Relaxed structures from a DFT study of Ge on Ru's site at the prismatic ⟨a⟩ edge dislocation in Ru (P63/mmc)

They can include metastable forms and reference structures, such as a clean host or a free molecule. Learned potentials proposed many of the starting structures, and made any amorphous part.

The defect in the dipole's cell (GeRu647), relaxed in PBEsol with the first 422 atoms held:
648
Lattice="36.5623 0 0 1.2785 27.9945 0 0 0 8.4954" pbc="T T T"
Ru 19.19 1.385 0.001
Ru 33.139 1.44 0.001
Ru 16.396 1.511 0.001
Ru 13.59 1.647 0.001
Ru 35.95 1.571 0.001
Ru 2.203 1.706 0.001
Ru 5.069 1.844 0.001
Ru 10.767 1.772 0.001
Ru 7.897 1.909 0.001
Ru 26.142 3.534 0.001
Ru 20.654 3.629 0.001
Ru 23.401 3.554 0.001
Ru 28.887 3.576 0.001
Ru 17.89 3.741 0.001
Ru 31.65 3.666 0.001
Ru 34.426 3.784 0.001
Ru 0.657 3.914 0.001
Ru 15.121 3.865 0.001
Ru 12.313 3.998 0.001
Ru 3.474 4.056 0.001
Ru 9.509 4.143 0.001
Ru 6.395 4.243 0.001
Ru 22.066 5.915 0.001
Ru 24.777 5.869 0.001
Ru 27.488 5.876 0.001
Ru 30.207 5.932 0.001
Ru 19.352 6 0.001
Ru 32.933 6.026 0.001
Ru 16.627 6.112 0.001
Ru 35.669 6.143 0.001
Ru 13.882 6.231 0.001
Ru 1.887 6.271 0.001
Ru 4.671 6.44 0
Ru 8.126 6.424 0.002
Ru 11.076 6.373 0.001
Ru 23.445 8.224 0.001
Ru 26.122 8.202 0.002
Ru 28.802 8.229 0.001
Ru 20.774 8.295 0.001
Ru 31.477 8.304 0.001
Ru 18.115 8.397 0.001
Ru 34.137 8.417 0.001
Ru 15.479 8.521 0.001
Ru 36.764 8.554 0.001
Ru 2.775 8.739 0.001
Ru 12.884 8.674 0.001
Ru 5.314 8.927 0
Ru 10.343 8.872 0.001
Ru 7.816 8.973 0
Ru 19.509 10.702 0.001
Ru 16.89 10.828 0.001
Ru 35.343 10.842 0.001
Ru 1.378 11.002 0.001
Ru 14.286 10.968 0.001
Ru 11.699 11.111 0
Ru 3.963 11.15 0
Ru 9.12 11.232 0
Ru 6.54 11.268 0
Ru 18.256 13.143 0.001
Ru 15.657 13.281 0.001
Ru 36.562 13.297 0.001
Ru 2.6 13.446 0.001
Ru 13.059 13.422 0.001
Ru 10.453 13.534 0
Ru 5.211 13.555 0
Ru 7.834 13.588 0
Ru 17.01 15.596 0.001
Ru 1.245 15.732 0.001
Ru 14.404 15.726 0.001
Ru 3.868 15.844 0.001
Ru 11.784 15.834 0.001
Ru 6.508 15.903 0
Ru 9.151 15.898 0
Ru 15.769 18.034 0.001
Ru 2.503 18.141 0.001
Ru 13.133 18.141 0.001
Ru 5.159 18.216 0.001
Ru 7.822 18.243 0
Ru 10.483 18.217 0.001
Ru 14.523 20.439 0.001
Ru 3.776 20.514 0.001
Ru 11.845 20.524 0.001
Ru 6.469 20.566 0.001
Ru 9.158 20.57 0.001
Ru 15.982 22.708 0.001
Ru 2.343 22.786 0.001
Ru 13.249 22.813 0.001
Ru 5.077 22.868 0.001
Ru 7.804 22.904 0.001
Ru 10.526 22.884 0.001
Ru 17.467 24.945 0.001
Ru 37.432 25.022 0.001
Ru 3.651 25.136 0.001
Ru 14.694 25.067 0.001
Ru 6.417 25.216 0.001
Ru 9.171 25.229 0.001
Ru 11.925 25.176 0.001
Ru 18.981 27.157 0.001
Ru 35.924 27.229 0.001
Ru 16.175 27.292 0.001
Ru 2.173 27.36 0.001
Ru 13.38 27.418 0.001
Ru 4.981 27.483 0.001
Ru 10.567 27.534 0.001
Ru 7.786 27.562 0.001
Ru 17.763 0.703 2.125
Ru 14.957 0.839 2.125
Ru 34.579 0.771 2.125
Ru 0.827 0.902 2.125
Ru 3.659 1.037 2.125
Ru 12.157 0.965 2.125
Ru 6.496 1.134 2.125
Ru 9.307 1.102 2.125
Ru 22.014 2.82 2.125
Ru 24.768 2.768 2.125
Ru 27.522 2.782 2.125
Ru 19.245 2.928 2.125
Ru 30.288 2.863 2.125
Ru 16.472 3.05 2.125
Ru 33.07 2.978 2.125
Ru 35.86 3.106 2.125
Ru 2.108 3.243 2.125
Ru 13.678 3.187 2.125
Ru 10.872 3.315 2.124
Ru 4.968 3.399 2.125
Ru 7.934 3.515 2.124
Ru 23.413 5.112 2.125
Ru 26.134 5.093 2.125
Ru 28.861 5.13 2.125
Ru 20.689 5.183 2.125
Ru 31.595 5.213 2.125
Ru 17.957 5.288 2.125
Ru 34.339 5.323 2.125
Ru 0.541 5.446 2.125
Ru 15.217 5.404 2.125
Ru 12.43 5.527 2.125
Ru 3.346 5.568 2.125
Ru 6.318 5.638 2.125
Ru 9.603 5.611 2.124
Ru 24.779 7.427 2.125
Ru 27.469 7.432 2.125
Ru 22.092 7.472 2.125
Ru 30.161 7.484 2.125
Ru 19.414 7.556 2.125
Ru 32.845 7.577 2.125
Ru 16.748 7.666 2.125
Ru 35.508 7.695 2.125
Ru 1.57 7.84 2.125
Ru 14.112 7.795 2.125
Ru 4.108 8.04 2.125
Ru 6.596 8.019 2.122
Ru 11.534 7.96 2.124
Ru 9.025 8.075 2.125
Ru 23.453 9.779 2.125
Ru 20.803 9.855 2.125
Ru 31.433 9.858 2.125
Ru 18.169 9.961 2.125
Ru 34.069 9.974 2.125
Ru 15.552 10.085 2.125
Ru 36.681 10.11 2.125
Ru 12.957 10.219 2.124
Ru 2.706 10.267 2.124
Ru 5.28 10.43 2.124
Ru 10.38 10.374 2.124
Ru 7.823 10.495 2.124
Ru 19.533 12.269 2.125
Ru 16.926 12.399 2.125
Ru 35.298 12.409 2.125
Ru 14.328 12.541 2.125
Ru 1.331 12.571 2.125
Ru 3.927 12.704 2.124
Ru 11.735 12.678 2.124
Ru 6.529 12.803 2.124
Ru 9.135 12.777 2.124
Ru 15.679 14.852 2.125
Ru 2.579 14.997 2.124
Ru 13.073 14.981 2.124
Ru 5.198 15.096 2.124
Ru 7.83 15.126 2.124
Ru 10.457 15.081 2.124
Ru 17.046 17.167 2.125
Ru 1.212 17.295 2.125
Ru 14.427 17.294 2.125
Ru 3.847 17.399 2.124
Ru 11.796 17.395 2.124
Ru 6.497 17.454 2.124
Ru 9.149 17.451 2.124
Ru 15.822 19.598 2.125
Ru 2.46 19.695 2.125
Ru 13.163 19.7 2.124
Ru 5.136 19.769 2.124
Ru 7.815 19.795 2.124
Ru 10.493 19.772 2.124
Ru 14.585 21.995 2.125
Ru 3.73 22.066 2.125
Ru 6.45 22.121 2.124
Ru 9.16 22.127 2.124
Ru 11.872 22.081 2.124
Ru 2.289 24.333 2.125
Ru 16.049 24.255 2.125
Ru 5.052 24.422 2.124
Ru 10.537 24.442 2.125
Ru 13.284 24.367 2.125
Ru 7.796 24.463 2.124
Ru 17.544 26.485 2.125
Ru 14.748 26.611 2.125
Ru 37.363 26.559 2.125
Ru 3.606 26.682 2.125
Ru 11.949 26.733 2.125
Ru 6.4 26.777 2.125
Ru 9.174 26.795 2.124
Ru 19.19 1.385 4.249
Ru 33.139 1.44 4.249
Ru 16.396 1.511 4.249
Ru 13.59 1.647 4.249
Ru 35.95 1.571 4.249
Ru 2.203 1.706 4.249
Ru 5.069 1.844 4.248
Ru 10.767 1.772 4.249
Ru 7.897 1.909 4.248
Ru 26.142 3.534 4.249
Ru 20.654 3.629 4.249
Ru 23.401 3.554 4.249
Ru 28.887 3.576 4.249
Ru 17.89 3.741 4.249
Ru 31.65 3.666 4.249
Ru 34.426 3.784 4.249
Ru 0.657 3.914 4.249
Ru 15.121 3.864 4.249
Ru 12.313 3.998 4.249
Ru 3.474 4.056 4.248
Ru 9.509 4.143 4.249
Ru 6.395 4.243 4.249
Ru 22.066 5.915 4.249
Ru 24.777 5.869 4.249
Ru 27.488 5.876 4.249
Ru 30.207 5.932 4.249
Ru 19.352 6 4.249
Ru 32.933 6.026 4.249
Ru 16.627 6.112 4.249
Ru 35.669 6.143 4.249
Ru 13.882 6.231 4.248
Ru 1.887 6.271 4.248
Ru 4.671 6.439 4.248
Ru 8.126 6.424 4.25
Ru 11.076 6.373 4.249
Ru 23.445 8.224 4.249
Ru 26.122 8.202 4.249
Ru 28.802 8.229 4.249
Ru 20.774 8.295 4.249
Ru 31.477 8.304 4.249
Ru 18.115 8.397 4.249
Ru 34.137 8.417 4.249
Ru 15.479 8.521 4.249
Ru 36.764 8.554 4.249
Ru 2.775 8.739 4.248
Ru 12.884 8.674 4.248
Ru 5.314 8.927 4.248
Ru 10.343 8.872 4.249
Ru 7.816 8.973 4.247
Ru 19.509 10.702 4.249
Ru 16.89 10.828 4.249
Ru 35.343 10.842 4.249
Ru 1.378 11.002 4.248
Ru 14.286 10.968 4.249
Ru 11.699 11.111 4.248
Ru 3.963 11.15 4.248
Ru 9.12 11.232 4.248
Ru 6.54 11.268 4.248
Ru 18.256 13.143 4.249
Ru 15.657 13.281 4.249
Ru 36.562 13.297 4.249
Ru 2.6 13.446 4.248
Ru 13.059 13.422 4.248
Ru 10.453 13.534 4.248
Ru 5.211 13.555 4.248
Ru 7.834 13.588 4.248
Ru 17.01 15.596 4.249
Ru 1.245 15.732 4.248
Ru 14.404 15.726 4.248
Ru 3.868 15.844 4.248
Ru 11.784 15.834 4.248
Ru 6.508 15.903 4.248
Ru 9.151 15.898 4.248
Ru 15.769 18.034 4.249
Ru 2.503 18.141 4.248
Ru 13.133 18.141 4.248
Ru 5.159 18.216 4.248
Ru 7.822 18.243 4.248
Ru 10.483 18.217 4.248
Ru 14.523 20.439 4.248
Ru 3.776 20.514 4.248
Ru 11.845 20.524 4.248
Ru 6.469 20.566 4.248
Ru 9.158 20.57 4.248
Ru 15.982 22.708 4.249
Ru 2.343 22.786 4.249
Ru 13.249 22.813 4.248
Ru 5.077 22.868 4.248
Ru 7.804 22.904 4.248
Ru 10.526 22.884 4.248
Ru 17.467 24.945 4.249
Ru 37.432 25.022 4.249
Ru 3.651 25.136 4.249
Ru 14.694 25.067 4.249
Ru 6.417 25.216 4.248
Ru 9.171 25.229 4.248
Ru 11.925 25.176 4.248
Ru 18.981 27.157 4.249
Ru 35.924 27.229 4.249
Ru 16.175 27.292 4.249
Ru 2.173 27.36 4.249
Ru 13.38 27.418 4.249
Ru 4.981 27.483 4.249
Ru 10.567 27.534 4.248
Ru 7.786 27.562 4.248
Ru 17.763 0.703 6.373
Ru 14.957 0.839 6.372
Ru 34.579 0.771 6.373
Ru 0.827 0.902 6.372
Ru 3.659 1.037 6.372
Ru 12.157 0.965 6.373
Ru 6.496 1.134 6.372
Ru 9.307 1.102 6.372
Ru 22.014 2.82 6.373
Ru 24.768 2.768 6.373
Ru 27.522 2.782 6.373
Ru 19.245 2.928 6.373
Ru 30.288 2.863 6.373
Ru 16.472 3.05 6.373
Ru 33.07 2.978 6.373
Ru 35.86 3.106 6.372
Ru 2.108 3.243 6.372
Ru 13.678 3.187 6.373
Ru 10.872 3.315 6.372
Ru 4.968 3.399 6.372
Ru 7.934 3.515 6.372
Ru 23.413 5.112 6.373
Ru 26.134 5.093 6.373
Ru 28.861 5.13 6.373
Ru 20.689 5.183 6.373
Ru 31.595 5.213 6.373
Ru 17.957 5.288 6.373
Ru 34.339 5.323 6.372
Ru 0.541 5.446 6.372
Ru 15.217 5.404 6.373
Ru 12.43 5.527 6.373
Ru 3.346 5.568 6.373
Ru 6.318 5.638 6.373
Ru 9.602 5.611 6.372
Ru 24.779 7.427 6.373
Ru 27.469 7.432 6.373
Ru 22.092 7.472 6.373
Ru 30.161 7.484 6.373
Ru 19.414 7.556 6.373
Ru 32.845 7.577 6.372
Ru 16.748 7.666 6.373
Ru 35.508 7.695 6.373
Ru 1.57 7.84 6.373
Ru 14.112 7.795 6.372
Ru 4.108 8.04 6.372
Ru 6.596 8.019 6.37
Ru 11.534 7.96 6.372
Ru 9.025 8.075 6.372
Ru 23.453 9.779 6.373
Ru 20.803 9.855 6.373
Ru 31.433 9.858 6.373
Ru 18.169 9.961 6.373
Ru 34.069 9.974 6.373
Ru 15.552 10.085 6.372
Ru 36.681 10.11 6.372
Ru 12.957 10.219 6.372
Ru 2.706 10.267 6.372
Ru 5.28 10.43 6.371
Ru 10.38 10.374 6.372
Ru 7.823 10.495 6.371
Ru 19.533 12.269 6.373
Ru 16.926 12.399 6.372
Ru 35.298 12.409 6.372
Ru 14.328 12.541 6.372
Ru 1.331 12.571 6.372
Ru 3.927 12.704 6.372
Ru 11.735 12.678 6.372
Ru 6.529 12.803 6.371
Ru 9.135 12.777 6.371
Ru 15.679 14.852 6.372
Ru 2.579 14.997 6.372
Ru 13.073 14.981 6.372
Ru 5.198 15.096 6.371
Ru 7.83 15.126 6.372
Ru 10.457 15.081 6.371
Ru 17.046 17.167 6.372
Ru 1.212 17.295 6.372
Ru 14.427 17.294 6.372
Ru 3.847 17.399 6.372
Ru 11.796 17.395 6.372
Ru 6.497 17.454 6.372
Ru 9.149 17.451 6.372
Ru 15.822 19.598 6.372
Ru 2.46 19.695 6.372
Ru 13.163 19.7 6.372
Ru 5.136 19.769 6.372
Ru 7.815 19.795 6.372
Ru 10.493 19.772 6.372
Ru 14.585 21.995 6.372
Ru 3.73 22.066 6.372
Ru 6.45 22.121 6.372
Ru 9.16 22.127 6.372
Ru 11.872 22.081 6.372
Ru 2.289 24.333 6.372
Ru 16.049 24.255 6.372
Ru 5.052 24.422 6.372
Ru 10.537 24.442 6.372
Ru 13.284 24.367 6.372
Ru 7.796 24.463 6.372
Ru 17.544 26.485 6.372
Ru 14.748 26.611 6.372
Ru 37.363 26.559 6.372
Ru 3.606 26.682 6.372
Ru 11.949 26.733 6.372
Ru 6.4 26.777 6.372
Ru 9.174 26.795 6.372
Ru 24.765 1.202 0.001
Ru 27.539 1.22 0.001
Ru 21.988 1.265 0.001
Ru 30.331 1.314 0.001
Ru 24.787 10.545 0.001
Ru 27.44 10.54 0.002
Ru 22.142 10.602 0.001
Ru 30.09 10.598 0.001
Ru 32.726 10.702 0.001
Ru 23.478 12.914 0.002
Ru 26.104 12.863 0.001
Ru 28.742 12.892 0.002
Ru 20.864 13.019 0.001
Ru 31.359 12.996 0.001
Ru 33.965 13.142 0.001
Ru 24.806 15.224 0.002
Ru 27.41 15.18 0.002
Ru 22.207 15.326 0.001
Ru 30.011 15.291 0.002
Ru 32.604 15.433 0.001
Ru 19.612 15.459 0.001
Ru 35.199 15.592 0.001
Ru 26.125 17.475 0.002
Ru 28.665 17.509 0.002
Ru 23.579 17.642 0.002
Ru 31.215 17.741 0.001
Ru 20.989 17.779 0.002
Ru 18.391 17.911 0.001
Ru 33.812 17.89 0.001
Ru 36.426 18.026 0.001
Ru 24.986 19.949 0.001
Ge 27.364 19.852 0.002
Ru 22.439 20.044 0.001
Ru 29.759 20.003 0.002
Ru 19.842 20.204 0.001
Ru 32.34 20.159 0.001
Ru 17.193 20.328 0.001
Ru 34.978 20.306 0.001
Ru 1.09 20.422 0.001
Ru 27.571 22.291 0.001
Ru 24.337 22.386 0.001
Ru 30.583 22.427 0.001
Ru 21.51 22.472 0.001
Ru 18.721 22.59 0.001
Ru 33.388 22.552 0.001
Ru 36.159 22.676 0.001
Ru 26.007 24.488 0.002
Ru 28.938 24.573 0.001
Ru 23.059 24.688 0.001
Ru 20.261 24.809 0.001
Ru 31.834 24.758 0.001
Ru 34.636 24.891 0.001
Ru 24.629 26.895 0.001
Ru 27.439 26.861 0.001
Ru 30.269 26.95 0.001
Ru 21.779 27.033 0.001
Ru 33.11 27.096 0.001
Ru 26.153 0.434 2.125
Ru 23.37 0.464 2.125
Ru 28.954 0.511 2.124
Ru 20.558 0.58 2.125
Ru 31.765 0.639 2.125
Ru 26.114 9.753 2.125
Ru 28.779 9.78 2.125
Ru 24.784 12.097 2.125
Ru 27.43 12.089 2.125
Ru 22.152 12.163 2.125
Ru 30.071 12.151 2.125
Ru 32.693 12.264 2.125
Ru 26.102 14.4 2.127
Ru 28.729 14.432 2.128
Ru 23.485 14.462 2.126
Ru 31.338 14.547 2.126
Ru 20.88 14.579 2.125
Ru 18.281 14.716 2.125
Ru 33.936 14.704 2.125
Ru 36.534 14.86 2.125
Ru 27.401 16.71 2.132
Ru 24.819 16.758 2.123
Ru 29.981 16.833 2.126
Ru 22.248 16.896 2.122
Ru 19.656 17.031 2.125
Ru 32.556 17.003 2.123
Ru 35.154 17.157 2.125
Ru 23.621 19.144 2.119
Ru 21.068 19.326 2.123
Ru 31.147 19.269 2.12
Ru 33.727 19.445 2.123
Ru 18.468 19.476 2.123
Ru 36.356 19.584 2.123
Ru 22.856 21.63 2.124
Ru 29.248 21.573 2.14
Ru 32.047 21.725 2.124
Ru 20.056 21.767 2.125
Ru 17.311 21.882 2.124
Ru 34.826 21.858 2.125
Ru 1.004 21.972 2.124
Ru 27.521 23.741 2.123
Ru 24.424 23.866 2.123
Ru 30.463 23.941 2.122
Ru 21.625 24.002 2.125
Ru 18.817 24.131 2.124
Ru 33.277 24.086 2.127
Ru 36.074 24.215 2.124
Ru 26.04 26.091 2.125
Ru 28.861 26.144 2.124
Ru 23.167 26.228 2.124
Ru 20.347 26.35 2.125
Ru 31.732 26.292 2.124
Ru 34.55 26.428 2.125
Ru 26.147 19.009 2.18
Ru 28.613 19.049 2.178
Ru 25.788 21.586 2.155
Ru 24.765 1.202 4.249
Ru 27.54 1.22 4.249
Ru 21.988 1.264 4.249
Ru 30.331 1.314 4.249
Ru 24.786 10.544 4.249
Ru 27.44 10.541 4.249
Ru 22.142 10.602 4.249
Ru 30.09 10.596 4.249
Ru 32.726 10.702 4.249
Ru 23.478 12.914 4.249
Ru 26.105 12.864 4.249
Ru 28.74 12.893 4.25
Ru 20.864 13.018 4.249
Ru 31.359 12.996 4.249
Ru 33.965 13.14 4.249
Ru 24.8 15.216 4.249
Ru 27.408 15.183 4.249
Ru 22.204 15.325 4.249
Ru 30.015 15.284 4.249
Ru 32.606 15.432 4.249
Ru 19.611 15.457 4.249
Ru 35.2 15.59 4.249
Ru 26.115 17.487 4.25
Ru 28.665 17.54 4.25
Ru 23.564 17.632 4.249
Ru 31.23 17.735 4.25
Ru 20.987 17.779 4.249
Ru 18.389 17.912 4.249
Ru 33.814 17.891 4.249
Ru 36.428 18.027 4.249
Ru 24.913 19.938 4.248
Ru 22.411 20.039 4.249
Ru 29.834 19.977 4.249
Ru 19.832 20.203 4.249
Ru 32.367 20.156 4.249
Ru 17.193 20.328 4.249
Ru 34.987 20.305 4.249
Ru 1.089 20.421 4.249
Ru 24.325 22.391 4.249
Ru 27.581 22.364 4.248
Ru 30.591 22.431 4.249
Ru 21.505 22.472 4.249
Ru 18.719 22.591 4.249
Ru 33.39 22.553 4.249
Ru 36.161 22.676 4.249
Ru 25.998 24.493 4.25
Ru 28.961 24.588 4.249
Ru 23.062 24.689 4.249
Ru 20.258 24.81 4.249
Ru 31.827 24.757 4.249
Ru 34.641 24.892 4.249
Ru 24.627 26.897 4.249
Ru 27.44 26.862 4.249
Ru 21.779 27.033 4.249
Ru 30.272 26.956 4.249
Ru 33.111 27.096 4.249
Ru 27.352 19.98 4.252
Ru 26.145 19.008 6.319
Ru 28.613 19.048 6.322
Ru 25.79 21.585 6.342
Ru 26.153 0.435 6.373
Ru 23.37 0.464 6.373
Ru 28.954 0.511 6.374
Ru 20.558 0.58 6.373
Ru 31.765 0.639 6.373
Ru 26.114 9.753 6.373
Ru 28.779 9.779 6.373
Ru 24.784 12.097 6.373
Ru 27.429 12.089 6.374
Ru 22.152 12.163 6.373
Ru 30.07 12.151 6.373
Ru 32.693 12.264 6.373
Ru 26.102 14.4 6.372
Ru 28.729 14.432 6.371
Ru 23.485 14.462 6.373
Ru 31.338 14.547 6.373
Ru 20.88 14.579 6.373
Ru 18.281 14.716 6.373
Ru 33.936 14.704 6.373
Ru 36.534 14.86 6.373
Ru 27.401 16.71 6.366
Ru 24.819 16.758 6.376
Ru 29.981 16.833 6.373
Ru 22.247 16.896 6.376
Ru 19.656 17.031 6.373
Ru 32.556 17.002 6.376
Ru 35.154 17.158 6.373
Ru 23.621 19.144 6.378
Ru 21.068 19.326 6.375
Ru 31.147 19.269 6.378
Ru 33.727 19.445 6.375
Ru 18.467 19.476 6.374
Ru 36.356 19.584 6.374
Ru 22.856 21.629 6.373
Ru 29.249 21.572 6.358
Ru 32.047 21.725 6.374
Ru 20.057 21.767 6.373
Ru 17.311 21.882 6.373
Ru 34.826 21.857 6.373
Ru 1.004 21.972 6.373
Ru 27.522 23.741 6.374
Ru 24.424 23.865 6.374
Ru 30.462 23.941 6.377
Ru 21.625 24.001 6.372
Ru 18.817 24.131 6.373
Ru 33.277 24.086 6.372
Ru 36.074 24.215 6.373
Ru 26.04 26.091 6.373
Ru 28.861 26.144 6.375
Ru 23.167 26.228 6.373
Ru 20.348 26.35 6.372
Ru 31.732 26.292 6.373
Ru 34.55 26.428 6.372
